Relaxed structures: amorphous Si64B24Al7Ti5 oxide

A learned potential made each cell by melting and quenching, and DFT then relaxed it at 0 K.

A cell of the glass, with its volume free (Al2B8O63Si22Ti2), relaxed in r2SCAN+rVV10:
97
Lattice="11.3449 0 0 0 11.3449 0 0 0 11.3449" pbc="T T T"
O 1.062 5.301 0.027
Ti 10.892 4.334 0.222
O 5.655 4.88 0.182
O 5.698 2.588 0.767
O 9.785 5.657 0.818
Si 1.55 6.655 0.823
O 0.088 9.697 0.796
O 9.313 11.202 0.787
B 5.174 3.848 0.958
Si 6.979 1.678 1.086
O 3.831 11.09 1.337
O 2.962 6.34 1.532
O 6.426 0.273 1.634
O 10.95 3.234 1.636
Si 10.613 10.812 1.627
O 4.149 3.969 1.815
O 0.238 0.735 1.977
O 0.428 6.924 1.97
O 7.917 2.496 2.098
Si 10.208 6.522 2.145
O 9.346 7.862 2.363
Si 5.019 11.309 2.416
Si 3.405 5.186 2.572
Si 11.161 2.081 2.77
O 10.187 10.23 3.07
O 2.108 4.624 3.317
O 4.649 1.208 3.373
O 7.179 6.01 3.398
O 5.261 10.078 3.417
O 9.989 5.616 3.488
Si 9.295 8.989 3.536
O 9.811 1.74 3.629
O 4.442 5.798 3.621
Si 8.295 2.291 3.69
O 7.745 9.377 3.688
O 0.924 2.634 3.806
B 1.337 3.895 4.164
Si 5.82 6.299 4.241
O 7.111 1.383 4.334
Si 6.301 9.3 4.374
Ti 8.504 5.419 4.505
O 5.648 7.848 4.493
O 8.312 3.632 4.59
Si 5.513 1.671 4.662
O 5.175 3.26 4.752
O 9.922 8.503 4.938
O 0.962 4.407 5.363
O 6.119 5.497 5.642
O 6.466 9.79 5.905
O 5.126 0.949 6.04
O 8.726 6.46 6.004
Si 5.259 4.191 6.083
Si 9.906 7.56 6.249
O 11.269 6.69 6.298
O 3.772 4.707 6.502
Si 0.614 5.29 6.657
B 6.26 9.227 7.129
O 5.863 3.323 7.271
B 3.247 5.677 7.313
O 6.243 7.856 7.335
O 1.665 0.822 7.431
O 11.143 10.724 7.396
O 1.911 5.681 7.525
B 0.276 0.627 7.563
Al 5.383 1.674 7.566
O 11.015 4.358 7.602
O 9.783 8.487 7.582
O 10.82 1.683 7.934
O 3.97 6.658 7.915
B 2.274 1.82 8.098
O 6.056 10.072 8.178
O 3.672 1.772 8.386
Si 5.408 7.081 8.504
Si 10.383 9.734 8.457
Si 11.318 3.104 8.567
O 1.623 2.868 8.682
O 6.368 1.292 8.947
O 6.079 5.698 9.033
O 9.3 10.568 9.279
O 0.175 9.186 9.5
B 3.867 2.335 9.731
O 4.47 3.537 9.745
O 5.26 8.121 9.735
Si 5.782 9.671 9.748
B 7.032 2.043 9.811
O 7.117 3.403 9.852
O 10.664 3.386 10.009
Si 5.855 4.422 9.97
O 4.577 10.642 10.191
O 7.04 9.876 10.689
O 2.053 10.602 10.736
Al 8.403 10.915 10.703
O 3.437 1.565 10.753
O 7.652 1.343 10.912
Si 1.01 9.354 10.87
Si 3.458 11.29 11.118
O 1.73 7.934 11.196

A cell of the glass, with its volume free (Al3B9O66Si23Ti), relaxed in r2SCAN+rVV10:
102
Lattice="11.3094 0 0 0 11.3094 0 0 0 11.3094" pbc="T T T"
Si 5.108 1.672 0.064
B 0.76 3.027 0.085
Si 8.136 5.272 0.191
O 3.722 7.252 0.442
O 8.265 0.049 0.455
O 3.588 1.391 0.531
Si 7.844 8.265 0.72
O 1.501 11.152 0.653
O 6.72 4.82 0.829
B 0.342 7.535 0.813
O 1.516 8.307 0.753
B 2.984 8.134 1.138
O 9.135 9.236 1.126
O 5.899 2.288 1.323
O 0.279 2.537 1.266
O 9.289 4.859 1.271
B 8.975 10.607 1.331
Al 1.677 9.891 1.75
Si 6.365 3.684 1.949
O 3.219 9.086 2.045
O 11.131 7.326 2.053
O 7.194 7.827 2.163
O 9.507 11.218 2.438
Si 0.298 2.718 2.848
O 7.722 3.38 2.799
Si 9.025 4.333 2.789
O 5.239 4.337 2.867
O 0.289 9.778 2.986
O 1.611 3.499 3.308
O 0.299 1.177 3.435
O 10.282 3.512 3.361
Si 10.903 8.209 3.397
Si 10.693 11.186 3.512
O 8.638 5.671 3.673
Ti 7.801 7.247 3.776
O 9.356 8.302 3.787
O 3.323 5.329 4.242
Si 4.922 4.985 4.309
O 5.849 6.369 4.449
Si 2.145 4.267 4.648
O 0.511 7.73 4.613
O 10.298 10.891 5.021
O 0.872 5.166 5.136
O 4.786 1.344 5.504
O 5.26 4.047 5.536
O 7.221 7.862 5.537
O 5.549 10.448 5.58
O 2.616 3.21 5.723
B 5.844 7.074 5.745
Si 0.508 6.581 5.771
O 4.754 7.983 5.913
B 5.65 0.471 5.967
Al 4.233 2.812 6.233
O 10.299 6.524 6.356
O 8.775 9.549 6.621
Si 9.895 10.68 6.577
Si 5.06 9.375 6.668
O 6.649 0.761 6.897
O 6.149 6.318 6.912
O 1.528 7.023 6.949
Si 7.687 8.465 7.022
O 9.264 0.691 7.24
O 11.203 10.181 7.379
O 3.735 5.612 7.477
O 3.843 10.003 7.541
O 8.709 4.745 7.577
Si 9.421 6.173 7.652
O 6.344 9.069 7.673
Si 7.813 0.9 7.966
O 4.38 2.599 7.954
Si 2.279 6.014 8.007
O 8.399 7.367 7.968
Si 5.23 5.759 8.093
O 1.378 4.729 8.209
B 0.322 9.364 8.376
O 7.791 2.392 8.587
O 5.785 4.384 8.68
Si 8.756 3.654 8.811
O 1.584 9.415 8.807
B 5.098 3.19 8.896
O 10.285 3.219 8.943
O 10.483 6.105 8.998
O 10.775 8.458 8.99
Si 3.059 10.04 8.95
O 7.684 11.129 9.191
Al 0.163 4.384 9.334
O 2.481 6.822 9.425
O 5.104 6.769 9.402
O 2.878 0.171 9.634
B 10.826 7.3 9.681
O 3.846 9.052 9.97
O 8.342 4.508 10.123
Si 3.828 7.439 10.113
O 5.197 2.715 10.179
O 1.404 2.127 10.556
Si 7.152 10.81 10.683
O 5.765 0.249 10.955
Si 2.313 0.863 10.995
O 0.578 4.299 10.998
O 11.052 7.127 11.002
O 6.974 9.216 11.034
O 8.211 6.891 11.262

A cell of the glass, with its volume free (Al2B8O63Si22Ti2), relaxed in r2SCAN+rVV10:
97
Lattice="11.1694 0 0 0 11.1694 0 0 0 11.1694" pbc="T T T"
O 9.612 2.795 0.033
O 5.677 1.21 0.1
O 3.38 5.35 0.191
O 5.915 6.347 0.205
B 2.824 4.096 0.304
O 0.255 7.327 0.458
O 1.667 9.479 0.919
Si 4.627 5.895 1.083
O 3.377 3.161 1.166
Si 6.281 1.337 1.591
Si 9.172 2.817 1.602
O 7.681 2.139 1.788
B 4.544 3.356 1.869
O 4.169 7.204 1.907
O 5.089 4.612 1.992
Si 11.142 7.183 2.039
O 6.415 10.948 2.002
B 1.014 9.717 2.089
O 10.281 1.795 2.201
O 9.16 4.294 2.242
O 5.213 2.274 2.42
O 9.529 7.199 2.51
O 0.908 10.975 2.588
O 0.62 5.895 2.693
O 0.32 8.665 2.709
O 9.534 10.505 2.653
Si 10.655 0.47 3.009
Al 8.955 5.646 3.295
Si 4.34 7.79 3.401
Ti 9.202 8.966 3.498
O 5.064 9.246 3.455
Si 6.277 10.335 3.5
O 7.498 9.297 3.825
O 7.488 6.125 3.986
O 2.856 8.086 3.976
O 0.002 3.383 4.2
Al 0.487 5.008 4.177
O 4.95 6.563 4.257
O 6.32 0.559 4.361
O 8.668 2.609 4.541
O 10.631 0.83 4.584
Ti 6.899 2.368 4.724
O 6.099 4.071 4.787
Si 6.202 5.707 4.846
O 10.07 5.783 4.81
Si 10.252 2.362 4.99
O 1.798 5.271 5.216
O 9.803 9.07 5.167
Si 2.605 8.595 5.481
O 1.166 9.285 5.544
O 3.693 9.729 5.85
B 2.34 4.551 6.198
O 2.103 3.189 6.329
Si 10.965 8.965 6.299
O 6.252 6.348 6.376
Si 9.862 6.265 6.403
O 7.009 2.074 6.473
O 2.696 7.411 6.545
O 10.427 2.47 6.584
O 8.475 6.991 6.716
O 10.967 7.397 6.772
O 4.493 2.59 7.022
B 7.147 7.202 6.952
O 5.31 0.101 7.106
O 2.744 0.657 7.214
O 3.137 5.145 7.164
Si 3.837 10.611 7.186
O 10.017 4.961 7.321
B 3.297 6.489 7.341
Si 5.744 1.642 7.357
Si 2.941 2.269 7.364
O 10.836 10.02 7.506
O 6.777 8.283 7.743
Si 10.284 3.456 7.843
O 4.003 6.926 8.423
O 3.653 9.649 8.477
O 9.065 2.847 8.717
O 0.397 3.506 8.809
O 6.127 1.811 8.893
O 2.61 2.652 8.904
O 8.789 9.648 8.97
Si 10.282 10.262 9.007
Si 7.289 9.094 9.075
Si 3.687 8.252 9.297
O 10.379 0.663 9.45
B 1.568 3.322 9.48
O 6.35 10.368 9.464
Si 9.319 1.822 9.946
Si 6.523 0.719 9.99
O 2.225 8.043 9.951
O 11.151 9.413 10.058
O 7.191 7.996 10.281
O 8.066 0.913 10.375
O 4.832 8.249 10.43
O 1.713 3.804 10.743
B 5.977 7.526 10.689
Si 1.047 8.555 10.89

A cell of the glass, with its volume free (Al3B9O66Si22Ti2), relaxed in r2SCAN+rVV10:
102
Lattice="11.2527 0 0 0 11.2527 0 0 0 11.2527" pbc="T T T"
Si 10.899 3.956 0.357
O 2.375 8.034 0.415
O 8.494 9.096 0.441
O 4.51 5.77 0.45
Si 10.12 8.767 0.531
O 6.091 7.939 0.552
O 9.912 2.688 0.712
Si 6.361 0.391 0.807
O 7.654 1.346 0.835
O 10.861 10.209 0.779
Si 0.976 10.993 1.169
O 5.074 1.215 1.288
Si 7.166 8.876 1.291
Si 8.812 2.067 1.7
B 2.122 8.555 1.65
O 6.571 10.313 1.729
O 0.178 4.505 1.78
O 10.281 7.859 1.843
O 2.017 9.909 1.79
Si 4.436 5.264 1.984
O 4.652 3.678 2.114
O 0.877 0.878 2.338
Si 4.7 2.134 2.567
O 8.183 3.276 2.564
O 3.02 5.616 2.638
O 9.403 0.931 2.715
O 5.623 6.055 2.744
O 1.956 7.753 2.745
O 7.497 8.042 2.734
B 1.989 6.421 3.034
O 3.315 1.571 3.131
O 8.632 5.781 3.09
Al 9.289 7.351 3.119
Si 0.411 4.348 3.365
Si 1.749 1.554 3.519
Si 6.218 7.28 3.573
O 5.865 1.953 3.686
O 1.359 3.102 3.742
Si 8.735 4.317 3.665
O 5.158 8.505 3.717
O 0.998 5.815 3.778
B 8.943 0.414 3.895
O 10.265 4.009 4.111
B 6.555 0.912 4.229
O 9.508 10.548 4.402
O 5.992 10.94 4.405
O 7.888 1.055 4.534
O 9.717 7.943 4.651
Si 5.014 9.727 4.771
O 3.482 10.181 4.803
O 1.597 0.728 4.931
O 7.84 4.115 5.019
O 6.622 6.769 5.023
Si 9.517 9.292 5.44
Si 2.781 0.013 5.781
O 3.868 1.166 6.159
O 8.09 9.199 6.232
O 5.45 9.248 6.273
Al 5.832 6.151 6.401
O 6.229 2.321 6.549
O 4.244 5.59 6.451
O 10.717 9.519 6.528
Ti 7.584 3.472 6.632
B 3.012 5.516 7.028
Si 6.795 8.977 7.116
O 2.407 10.475 7.13
O 2.221 6.612 7.186
Si 4.897 1.719 7.262
O 9.734 0.208 7.377
B 10.73 10.527 7.44
O 8.976 2.746 7.467
O 2.438 4.345 7.528
O 6.888 5.06 7.486
O 6.51 7.397 7.604
B 2.88 3.176 8.048
O 4.239 2.93 8.09
O 5.363 0.513 8.208
O 0.015 6.315 8.181
B 1.313 6.535 8.252
B 1.738 10.097 8.253
Si 9.274 1.408 8.361
O 0.451 10.59 8.409
O 2.028 2.205 8.504
O 6.953 9.757 8.507
Si 7.245 6.257 8.624
O 8.725 6.556 8.898
O 7.862 0.972 9.024
Si 6.598 11.224 9.08
O 2.31 9.345 9.227
O 10.428 1.698 9.422
O 1.876 6.747 9.516
Al 10.31 6.484 9.644
Ti 0.928 1.785 9.9
O 6.296 6.087 9.891
O 4.277 7.769 9.94
Si 2.669 8.018 10.081
O 10.572 8.017 10.454
O 6.102 11.069 10.586
O 10.269 5.102 10.717
O 0.94 3.274 10.865
Si 5.282 6.904 10.855
O 1.476 0.488 11.064

A cell of the glass, with its volume free (Al2B8O65Si23Ti2), relaxed in r2SCAN+rVV10:
100
Lattice="11.3679 0 0 0 11.3679 0 0 0 11.3679" pbc="T T T"
O 5.836 7.654 0.609
O 10.946 6.516 0.651
O 8.926 11.256 0.725
O 10.702 2.271 0.773
O 10.062 8.953 0.804
O 5.501 10.195 0.828
Si 5.708 0.429 1.036
O 5.425 3.078 1.502
B 5.951 4.326 1.616
O 5.119 5.391 1.601
Si 10.194 7.562 1.597
O 7.313 4.446 1.764
B 8.366 0.194 1.939
O 4.42 1.063 1.857
O 7.052 0.6 1.968
Si 5.354 6.956 1.974
B 4.354 2.424 2.06
O 8.713 7.191 2.13
Si 10.98 2.817 2.262
O 0.9 3.804 2.274
O 3.968 7.537 2.549
O 3.383 3.07 2.779
O 9.659 3.6 2.757
O 11.069 7.691 2.938
O 9.114 0.098 3.097
Si 8.179 4.105 3.095
O 11.278 1.547 3.221
O 6.39 7.102 3.195
O 0.235 10.273 3.173
Si 2.154 4.017 3.277
O 2.529 5.582 3.471
Si 7.957 6.965 3.548
Si 10.645 0.137 3.686
Si 3.071 7.083 3.818
Si 0.453 8.78 3.821
O 7.338 2.953 3.887
O 8.276 5.439 4.007
O 1.963 8.243 3.97
O 1.629 3.491 4.726
O 8.305 8.03 4.689
O 3.927 7.04 5.206
O 10.684 0.03 5.331
O 11.152 8.887 5.293
Si 7.187 2.544 5.429
O 5.759 1.78 5.8
O 8.233 1.4 5.863
B 8.251 8.747 5.864
O 7.567 9.981 5.851
Si 0.022 10.199 6.2
Si 1.996 3.706 6.264
O 7.192 3.885 6.292
O 1.63 10.389 6.326
O 3.591 3.284 6.389
O 3.584 0.596 6.479
Si 4.412 1.939 6.647
O 1.875 5.194 6.784
Si 4.188 7.192 6.794
Ti 7.578 0.048 6.903
O 8.989 5.689 7.002
O 8.857 8.397 6.999
O 5.134 8.496 7.141
O 1.123 2.736 7.223
O 0.15 7.118 7.178
O 5.051 5.92 7.303
Si 2.591 11.062 7.408
Si 8.032 4.563 7.508
Al 9.829 7.078 7.581
O 2.813 7.361 7.638
Si 1.457 6.44 7.761
O 10.96 10.09 7.751
O 8.845 11.033 8.046
O 5.921 10.954 8.116
O 8.921 3.404 8.232
O 4.689 2.104 8.338
B 5.508 5.123 8.297
Si 4.999 9.572 8.336
O 3.474 10.088 8.33
O 1.834 0.603 8.495
O 7.306 1.71 8.486
O 6.827 4.963 8.565
B 9.923 10.388 8.574
Si 1.423 2.138 8.701
B 3.946 3.245 8.945
B 8.419 2.369 8.953
O 4.568 4.413 9.058
Al 5.914 1.031 9.216
O 2.688 2.984 9.333
O 1.182 5.962 9.298
O 9.851 6.95 9.355
O 0.199 2.155 9.69
O 5.376 8.996 9.784
O 9.99 10.145 9.9
O 9.005 2.003 10.127
Ti 10.97 5.981 10.278
O 10.309 4.307 10.488
Si 10.386 2.723 10.631
O 5.752 1.013 10.888
O 7.689 9.266 10.938
Si 6.114 9.046 11.232
Si 9.152 9.897 11.256

A cell of the glass, with its volume free (Al3B9O66Si23Ti), relaxed in r2SCAN+rVV10:
102
Lattice="11.0474 0 0 0 11.0474 0 0 0 11.0474" pbc="T T T"
O 2.094 7.535 0.151
Si 5.849 6.943 0.267
O 7.441 6.978 0.57
O 7.727 2.243 0.738
O 9.942 6.595 0.827
B 10.607 1.324 1.159
O 0.155 9.113 1.214
O 10.588 2.667 1.366
Si 1.39 8.089 1.495
O 6.572 4.121 1.576
O 5.114 6.328 1.623
B 7.451 3.094 1.762
O 10.688 0.485 2.232
Si 10.386 6.234 2.32
O 2.526 8.911 2.283
O 8.825 9.697 2.338
Si 10.425 9.95 2.356
B 10.698 3.348 2.544
O 10.515 4.677 2.517
O 0.813 6.906 2.467
Si 5.774 5.147 2.56
O 8.099 2.928 2.963
O 4.76 4.175 3.398
O 9.35 6.812 3.416
O 6.661 10.83 3.429
O 6.813 5.905 3.538
O 11.027 2.78 3.746
O 4.486 9.676 3.728
Si 7.927 9.87 3.674
O 4.71 1.446 3.834
Si 3.07 8.932 3.799
O 10.953 9.454 3.814
O 2.52 2.828 3.876
Si 4.093 2.915 4.2
Si 7.929 6.879 4.191
O 7.447 8.421 4.198
Si 5.257 11.012 4.206
B 8.09 2.962 4.324
O 2.841 7.442 4.411
Si 1.196 3.205 4.733
O 2.235 9.922 4.794
O 8.815 10.656 4.801
O 7.516 1.911 5.011
O 8.661 3.981 5.038
O 1.311 4.794 5.098
Si 0.705 9.655 5.184
Ti 1.806 6.483 5.611
O 8.121 6.387 5.727
Si 8.351 0.778 5.818
O 4.161 3.174 5.807
O 5.298 10.879 5.848
O 6.338 4.438 6.041
O 0.599 8.18 5.986
O 1.006 2.288 6.06
Si 7.89 4.857 6.192
O 0.274 10.759 6.235
O 9.56 1.538 6.538
Si 0.069 1.216 6.814
O 7.413 0.067 6.924
Si 5.254 3.631 6.897
O 2.97 6.497 6.864
B 6.089 10.896 6.933
O 0.333 6.193 7.377
O 9.4 8.263 7.427
Si 10.935 7.764 7.478
O 5.864 2.291 7.616
O 8.256 4.636 7.729
O 5.313 7.956 7.879
Al 3.683 7.579 8.044
O 4.716 4.599 8.068
O 5.527 10.797 8.276
O 0.325 1.142 8.38
O 2.055 3.73 8.38
O 2.849 9.013 8.489
Al 0.709 4.833 8.553
B 8.673 8.241 8.623
O 0.542 8.619 8.675
Si 5.312 1.338 8.815
O 10.417 3.799 8.806
O 7.67 9.063 8.908
O 3.756 1.671 8.956
B 1.665 9.369 8.998
Si 8.872 3.976 9.087
Al 5.968 8.957 9.092
O 8.096 2.589 9.44
Si 2.751 2.841 9.515
O 3.297 6.4 9.484
O 9.14 7.282 9.502
Si 4.364 5.093 9.554
O 1.526 10.44 9.843
Si 0.758 0.811 9.891
O 1.042 5.761 10.002
O 6.142 1.499 10.19
O 5.662 5.726 10.223
B 2.054 6.544 10.275
O 1.728 2 10.438
O 3.684 3.889 10.395
O 8.55 4.924 10.362
B 7.336 2.14 10.475
O 5.424 8.356 10.672
Si 8.747 6.453 10.826
O 10.571 0.804 10.934
